Relaxed structures from a DFT study of interstitial O in GaN (P63mc)

They can include metastable forms and reference structures, such as a clean host or a free molecule. Learned potentials proposed many of the starting structures, and made any amorphous part.

A periodic cell (Ga78N78O, charge -2), relaxed in HSE06:
157
Lattice="11.1438 -2.7574 5.1846 -1.592 -8.2721 10.3692 6.3679 -5.5148 -10.3692" pbc="T T T"
N 7.977 -6.44 -8.388
Ga 6.379 -7.375 -7.765
N 4.758 -4.588 -5.894
N 6.374 -7.357 -5.808
N 9.544 -7.366 -5.821
N 12.706 -7.345 -5.819
Ga 6.371 -9.187 -5.185
Ga 9.554 -9.199 -5.171
Ga 4.771 -6.402 -5.233
Ga 7.954 -6.441 -5.188
Ga 11.12 -6.443 -5.178
N 4.768 -6.429 -3.25
N 6.347 -3.671 -3.264
N 15.928 -9.291 -3.171
N 6.378 -9.175 -3.231
N 9.544 -9.197 -3.216
N 12.73 -9.183 -3.219
N 7.947 -6.441 -3.237
N 11.098 -6.44 -3.231
N 3.179 -3.675 -3.243
Ga 15.887 -7.339 -2.867
Ga 4.778 -10.096 -2.622
Ga 7.946 -10.134 -2.583
Ga 11.142 -10.11 -2.585
Ga 14.327 -10.112 -2.576
Ga 9.526 -7.355 -2.581
Ga 6.353 -7.348 -2.602
Ga 4.762 -4.593 -2.612
Ga 7.93 -4.6 -2.642
Ga 12.674 -7.348 -2.531
N 4.776 -10.154 -0.664
N 7.915 -4.622 -0.704
N 11.157 -4.599 -0.679
N 7.976 -10.1 -0.624
N 11.143 -10.109 -0.627
N 14.306 -10.106 -0.621
N 3.193 -7.381 -0.64
N 6.355 -7.372 -0.643
N 12.7 -7.352 -0.588
N 9.548 -7.34 -0.628
N 4.77 -4.607 -0.648
N 3.199 -1.848 -0.636
N 6.491 -12.846 -0.543
Ga 9.528 -3.722 -0.116
Ga 4.778 -12.03 -0.007
Ga 8.02 -11.933 0.045
Ga 11.166 -11.948 0.009
Ga 14.333 -11.939 0
Ga 3.196 -9.231 0.002
Ga 6.355 -9.221 -0.006
Ga 9.555 -9.175 0.009
Ga 12.728 -9.184 0.024
Ga 4.772 -6.445 -0.004
Ga 7.941 -6.442 -0.008
Ga 11.131 -6.403 0.048
Ga 14.336 -6.435 -0.036
Ga 3.183 -3.683 -0.003
Ga 6.359 -3.685 -0.015
Ga 1.596 -0.92 0.015
N 9.459 -3.766 1.767
N 1.604 -6.444 1.945
N 7.942 -6.449 1.946
N 6.345 -3.678 1.942
N 9.57 -14.71 1.96
N 11.167 -11.953 1.965
N 4.864 -11.916 2.016
N 8.009 -11.937 1.998
N 14.32 -11.931 1.951
N 3.182 -9.2 1.961
N 6.37 -9.186 1.953
N 9.558 -9.178 1.964
N 12.729 -9.178 1.973
N 4.77 -6.436 1.955
N 11.131 -6.38 1.989
N 3.184 -3.685 1.958
Ga 6.394 -12.864 2.608
Ga 9.577 -12.873 2.608
Ga 12.758 -12.878 2.607
Ga 4.784 -10.117 2.606
Ga 7.964 -10.099 2.598
Ga 11.146 -10.106 2.596
Ga 14.326 -10.099 2.587
Ga 3.185 -7.364 2.599
Ga 6.363 -7.357 2.589
Ga 9.561 -7.324 2.596
Ga 12.717 -7.319 2.589
Ga 1.602 -4.616 2.609
Ga 4.772 -4.598 2.598
Ga 7.945 -4.601 2.556
Ga 3.192 -1.844 2.594
Ga 6.386 -1.847 2.602
Ga 11.095 -4.438 2.676
N 11.137 -10.102 4.548
N 12.756 -7.387 4.546
N 6.368 -7.341 4.545
N 7.986 -4.57 4.515
N 6.375 -12.874 4.568
N 9.552 -12.871 4.561
N 12.717 -12.852 4.553
N 1.591 -10.08 4.58
N 4.772 -10.089 4.561
N 7.952 -10.105 4.553
N 9.545 -7.359 4.553
N 3.182 -7.343 4.556
N 11.185 -4.704 4.637
N 1.598 -4.607 4.563
N 4.788 -4.59 4.555
Ga 4.741 -11.958 5.128
Ga 7.953 -11.948 5.18
Ga 11.137 -11.933 5.185
Ga 3.182 -9.179 5.206
Ga 6.361 -9.18 5.184
Ga 9.542 -9.186 5.179
Ga 12.752 -9.211 5.177
Ga 11.165 -6.488 5.213
Ga 1.576 -6.445 5.224
Ga 4.774 -6.428 5.192
Ga 7.966 -6.404 5.169
Ga 6.396 -3.665 5.191
Ga 9.615 -3.643 5.18
Ga 12.625 -14.647 5.304
N 14.208 -15.559 5.372
N 7.95 -11.947 7.132
N 11.126 -11.92 7.128
N 6.357 -9.187 7.134
N 9.544 -9.178 7.13
N 4.761 -6.433 7.147
N 7.934 -6.433 7.122
N 3.185 -9.184 7.156
N 1.552 -6.453 7.169
N 11.167 -6.471 7.161
N 12.578 -14.622 7.269
Ga 7.952 -10.105 7.749
Ga 9.542 -7.327 7.746
Ga 9.553 -12.871 7.753
Ga 12.709 -12.825 7.827
Ga 1.578 -10.107 7.768
Ga 4.768 -10.115 7.766
Ga 11.144 -10.097 7.755
Ga 6.358 -7.351 7.772
Ga 3.151 -7.346 7.793
Ga -0.155 -7.386 7.862
N 4.783 -10.116 9.727
N 7.961 -10.11 9.693
N 11.157 -10.109 9.691
N 3.225 -7.353 9.747
N 6.38 -7.356 9.73
N 9.55 -7.303 9.678
Ga 9.579 -9.148 10.258
Ga 11.132 -11.936 10.382
Ga 3.188 -9.194 10.369
Ga 6.373 -9.196 10.352
N 9.587 -9.065 12.138
N 11.16 -11.956 12.305
N 6.398 -9.208 12.334
Ga 8.052 -10.161 12.675
O 9.212 -10.825 13.888

A periodic cell (Ga78N78O, charge -1, net moment 1 μB), relaxed in HSE06:
157
Lattice="11.1438 -2.7574 5.1846 -1.592 -8.2721 10.3692 6.3679 -5.5148 -10.3692" pbc="T T T"
N 7.958 -6.432 -8.419
Ga 6.371 -7.361 -7.791
N 9.551 -7.355 -5.827
N 12.735 -7.357 -5.824
N 6.368 -7.348 -5.829
N 4.771 -4.591 -5.824
Ga 6.368 -9.184 -5.186
Ga 9.552 -9.189 -5.177
Ga 4.778 -6.429 -5.19
Ga 7.959 -6.434 -5.196
Ga 11.145 -6.443 -5.188
N 6.387 -9.159 -3.231
N 9.56 -9.183 -3.224
N 12.735 -9.189 -3.229
N 15.916 -9.197 -3.22
N 4.778 -6.426 -3.232
N 7.965 -6.43 -3.242
N 11.144 -6.437 -3.236
N 3.184 -3.68 -3.228
N 6.36 -3.669 -3.239
Ga 4.775 -10.059 -2.609
Ga 7.965 -10.098 -2.583
Ga 11.147 -10.107 -2.586
Ga 14.327 -10.109 -2.591
Ga 12.734 -7.351 -2.588
Ga 15.921 -7.357 -2.599
Ga 6.374 -7.337 -2.592
Ga 9.553 -7.345 -2.591
Ga 4.773 -4.592 -2.592
Ga 7.949 -4.595 -2.613
N 7.926 -4.607 -0.675
N 11.134 -4.591 -0.665
N 4.784 -10.104 -0.645
N 7.986 -10.077 -0.627
N 11.153 -10.104 -0.631
N 14.325 -10.1 -0.637
N 3.189 -7.36 -0.637
N 6.363 -7.35 -0.637
N 9.556 -7.335 -0.638
N 12.732 -7.343 -0.634
N 4.761 -4.593 -0.638
N 3.175 -1.829 -0.633
N 6.488 -12.778 -0.529
Ga 4.806 -11.955 -0.001
Ga 11.17 -11.946 0.01
Ga 14.331 -11.938 0.003
Ga 3.194 -9.2 -0.003
Ga 6.373 -9.192 0
Ga 9.568 -9.168 0.007
Ga 12.739 -9.179 0.006
Ga 4.772 -6.431 0.002
Ga 7.953 -6.431 0
Ga 11.143 -6.414 0.007
Ga 14.325 -6.427 0.002
Ga 3.167 -3.671 0.003
Ga 6.356 -3.677 -0.004
Ga 9.519 -3.691 -0.037
Ga 1.549 -0.893 -0.036
Ga 8.032 -11.902 0.059
N 9.431 -3.752 1.861
N 6.327 -3.681 1.949
N 9.559 -14.707 1.961
N 11.162 -11.952 1.964
N 4.777 -11.948 1.966
N 7.995 -11.934 2.007
N 14.316 -11.913 1.954
N 3.185 -9.194 1.953
N 6.365 -9.201 1.957
N 9.558 -9.191 1.961
N 12.732 -9.178 1.958
N 7.938 -6.463 1.953
N 1.595 -6.441 1.955
N 4.766 -6.437 1.957
N 11.134 -6.439 1.958
N 3.167 -3.678 1.958
Ga 6.379 -12.867 2.578
Ga 9.574 -12.872 2.609
Ga 12.758 -12.886 2.593
Ga 4.774 -10.117 2.595
Ga 7.965 -10.1 2.608
Ga 11.15 -10.112 2.596
Ga 14.323 -10.092 2.594
Ga 3.18 -7.36 2.598
Ga 6.354 -7.365 2.594
Ga 9.546 -7.354 2.6
Ga 12.726 -7.341 2.602
Ga 1.592 -4.608 2.613
Ga 4.755 -4.596 2.595
Ga 7.911 -4.615 2.574
Ga 11.075 -4.6 2.63
Ga 3.179 -1.834 2.583
Ga 6.389 -1.842 2.587
N 6.365 -12.868 4.542
N 12.741 -12.87 4.55
N 1.593 -10.106 4.539
N 4.77 -10.106 4.549
N 6.358 -7.356 4.548
N 7.951 -4.603 4.538
N 14.315 -15.619 4.59
N 9.559 -12.874 4.559
N 7.95 -10.114 4.557
N 11.144 -10.117 4.551
N 3.179 -7.352 4.553
N 9.535 -7.385 4.554
N 12.74 -7.381 4.554
N 1.596 -4.598 4.563
N 4.771 -4.597 4.551
N 11.125 -4.739 4.652
Ga 12.734 -14.709 5.188
Ga 7.957 -11.955 5.176
Ga 11.152 -11.955 5.185
Ga 4.772 -11.947 5.176
Ga 3.179 -9.189 5.193
Ga 6.361 -9.191 5.189
Ga 9.544 -9.209 5.188
Ga 12.744 -9.207 5.187
Ga 11.138 -6.513 5.238
Ga 1.583 -6.436 5.201
Ga 4.77 -6.434 5.191
Ga 7.956 -6.437 5.179
Ga 6.371 -3.68 5.183
Ga 9.569 -3.701 5.183
N 12.73 -14.706 7.146
N 7.955 -11.95 7.128
N 11.145 -11.949 7.136
N 3.194 -9.185 7.147
N 6.366 -9.188 7.139
N 9.548 -9.194 7.137
N 4.776 -6.431 7.146
N 7.953 -6.432 7.134
N 11.145 -6.467 7.181
N 1.602 -6.419 7.15
Ga 9.548 -12.869 7.76
Ga 12.738 -12.87 7.773
Ga 1.608 -10.115 7.79
Ga 4.78 -10.107 7.784
Ga 7.956 -10.113 7.77
Ga 11.143 -10.108 7.768
Ga 6.368 -7.352 7.782
Ga 9.54 -7.352 7.777
Ga -0.025 -7.288 7.818
Ga 3.18 -7.346 7.793
N 4.776 -10.107 9.737
N 7.96 -10.111 9.712
N 11.142 -10.096 9.711
N 6.383 -7.355 9.735
N 3.218 -7.343 9.746
N 9.549 -7.321 9.71
Ga 11.129 -11.936 10.328
Ga 9.549 -9.159 10.339
Ga 3.18 -9.183 10.375
Ga 6.38 -9.198 10.385
N 11.215 -11.985 12.246
N 9.559 -9.05 12.234
N 6.397 -9.208 12.333
Ga 8.063 -10.17 12.941
O 9.682 -11.103 13.609
